Relaxed structures: P-3m1 MgAl2C2(10-11) on I-42d CuGaSe2(110)

2 cells of MgAl2C2(10-11) on 1 of CuGaSe2(110), with [11-2-3] along [1-11]; the film is strained by +4.1% and −3.5% in the plane and +0.2% along its normal. The learned potential PET-MAD placed the film on the substrate, for up to three pairs of terminations. DFT then relaxed up to 6 Å on each side of the interface, with the rest of the substrate held and the rest of the film rigid, and the same atoms of each slab alone.

The interface (28 Al, 28 C, 12 Cu, 12 Ga, 14 Mg and 24 Se atoms), relaxed in r2SCAN+rVV10:
118
Lattice="6.7912 0 0 -2.1829 6.4309 0 0 0 56" pbc="T T F"
Se 3.39 2.473 7.18
Se -1.146 5.7 7.522
Ga 3.076 0.388 8.1
Cu 5.298 3.41 8.125
Cu 2.5 3.028 9.322
Ga 6.724 0.004 9.519
Se 0.098 2.423 9.534
Se 2.306 5.522 9.53
Se 3.437 2.401 11.466
Ga -1.067 3.226 11.49
Se -1.071 5.647 11.51
Cu 1.205 6.423 11.475
Cu 0 0 13.469
Se 0.021 2.399 13.484
Ga 2.304 3.215 13.469
Se 2.343 5.639 13.453
Ga 3.396 0 15.446
Cu -1.091 3.215 15.446
Se -1.07 5.615 15.431
Se 3.435 2.424 15.462
Ga 0 0 17.424
Se 0.039 2.424 17.409
Cu 2.304 3.215 17.424
Se 2.326 5.615 17.439
Cu 3.396 0 19.402
Se 3.417 2.399 19.387
Ga -1.091 3.215 19.402
Se -1.052 5.639 19.417
Cu 0 0 21.38
Se 0.021 2.399 21.395
Ga 2.304 3.215 21.38
Se 2.343 5.639 21.365
Se -1.07 5.615 23.343
Ga 3.396 0 23.358
Se 3.435 2.424 23.373
Cu -1.091 3.215 23.358
Se 0 2.418 25.34
Cu 2.252 3.212 25.301
Se 2.322 5.601 25.344
Ga 4.605 6.425 25.335
Se 3.372 2.39 27.24
Cu 3.412 0.024 27.315
Se -1.038 5.628 27.312
Ga 5.652 3.186 27.363
Cu 6.388 0.17 28.802
Se 2.216 5.506 29.259
Se -0.045 2.419 29.375
Ga 2.392 3.049 29.387
Al 3.345 2.573 31.73
Al 2.218 5.784 31.675
Mg -0.521 3.058 32.154
C 4.671 1.219 32.36
C 3.575 4.455 32.389
Mg -1.71 6.305 32.425
C 1.534 1.951 32.747
C 0.441 5.169 32.718
Al 2.899 0.609 33.363
Al 1.782 3.848 33.365
Al 5.276 1.274 34.255
Al 4.184 4.446 34.279
C 5.487 3.102 35.017
C 4.399 6.322 34.983
Mg 1.073 1.868 35.14
Mg -0.029 5.076 35.104
C 3.376 0.656 35.335
C 2.296 3.865 35.334
Al 2.568 5.75 35.944
Al 3.665 2.519 35.962
Al -0.8 3.155 36.934
Al -1.89 6.367 36.923
C 0.553 1.798 37.599
C -0.539 5.013 37.599
Mg 2.885 0.578 37.756
Mg 1.794 3.793 37.756
C 4.125 2.576 37.919
C 3.034 5.791 37.919
Al 5.484 1.226 38.578
Al 4.392 4.442 38.578
Al 1.015 1.868 39.545
Al -0.076 5.084 39.545
C 2.372 0.518 40.204
C 1.281 3.733 40.204
Mg 3.613 2.514 40.362
Mg 2.521 5.729 40.362
C 5.945 1.296 40.525
C 4.853 4.511 40.525
Al -0.58 3.162 41.184
Al -1.671 6.378 41.184
Al 2.834 0.588 42.151
Al 1.743 3.804 42.151
C 3.1 2.454 42.81
C 2.009 5.669 42.81
Mg 5.432 1.234 42.967
Mg 4.341 4.449 42.967
C 0.973 0.016 43.13
C -0.119 3.232 43.13
Al 1.239 1.882 43.789
Al 0.148 5.098 43.789
Al 3.561 2.504 44.754
Al 2.47 5.719 44.754
C 4.918 1.158 45.379
C 3.826 4.374 45.379
Mg -0.636 3.159 45.547
Mg -1.728 6.374 45.547
C 1.719 1.922 45.747
C 0.628 5.137 45.747
Al 3.066 0.563 46.421
Al 1.974 3.779 46.421
Al 5.443 1.223 47.314
Al 4.351 4.439 47.314
C 5.618 3.07 48.012
C 4.526 6.286 48.012
Mg 1.101 1.81 48.247
Mg 0.01 5.025 48.247
C 3.558 0.599 48.385
C 2.466 3.814 48.385
Al 3.859 2.485 48.828
Al 2.767 5.7 48.828

The strained slab of P-3m1 MgAl2C2(10-11) alone (28 Al, 28 C and 14 Mg atoms), relaxed in r2SCAN+rVV10:
70
Lattice="6.7912 0 0 -2.1829 6.4309 0 0 0 30.24" pbc="T T F"
Al 3.355 2.53 6.645
Al 2.264 5.746 6.645
C 4.747 1.203 7.093
C 3.656 4.418 7.093
Mg -0.668 3.202 7.246
Mg -1.758 6.416 7.246
C 1.596 1.947 7.471
C 0.504 5.163 7.471
Al 2.873 0.582 8.157
Al 1.781 3.797 8.157
Al 5.243 1.239 9.062
Al 4.151 4.455 9.063
C 5.495 3.099 9.734
C 4.403 6.315 9.735
Mg 1.062 1.86 9.928
Mg -0.03 5.075 9.928
C 3.399 0.645 10.092
C 2.307 3.861 10.092
Al 3.659 2.514 10.727
Al 2.568 5.729 10.727
Al -0.815 3.14 11.693
Al -1.907 6.356 11.693
C 0.548 1.787 12.353
C -0.543 5.002 12.353
Mg 2.881 0.567 12.511
Mg 1.789 3.783 12.511
C 4.121 2.565 12.674
C 3.029 5.78 12.674
Al 5.479 1.216 13.333
Al 4.388 4.431 13.333
Al 1.011 1.857 14.3
Al -0.081 5.072 14.3
C 2.368 0.507 14.959
C 1.276 3.723 14.959
Mg 3.608 2.503 15.116
Mg 2.517 5.718 15.116
C 5.94 1.285 15.279
C 4.849 4.5 15.279
Al -0.584 3.151 15.938
Al -1.676 6.367 15.938
Al 2.83 0.577 16.905
Al 1.738 3.793 16.905
C 3.095 2.443 17.564
C 2.004 5.658 17.564
Mg 5.428 1.223 17.722
Mg 4.336 4.438 17.722
C 0.968 0.005 17.885
C -0.123 3.22 17.885
Al 1.235 1.871 18.544
Al 0.143 5.087 18.544
Al 3.557 2.493 19.508
Al 2.465 5.708 19.508
C 4.913 1.147 20.134
C 3.821 4.362 20.134
Mg -0.641 3.148 20.301
Mg -1.732 6.363 20.301
C 1.715 1.911 20.501
C 0.623 5.126 20.501
Al 3.061 0.552 21.175
Al 1.97 3.768 21.175
Al 5.438 1.212 22.068
Al 4.347 4.428 22.068
C 5.613 3.059 22.767
C 4.521 6.275 22.767
Mg 1.097 1.799 23.001
Mg 0.006 5.014 23.001
C 3.553 0.588 23.14
C 2.462 3.803 23.14
Al 3.854 2.474 23.583
Al 2.763 5.689 23.583
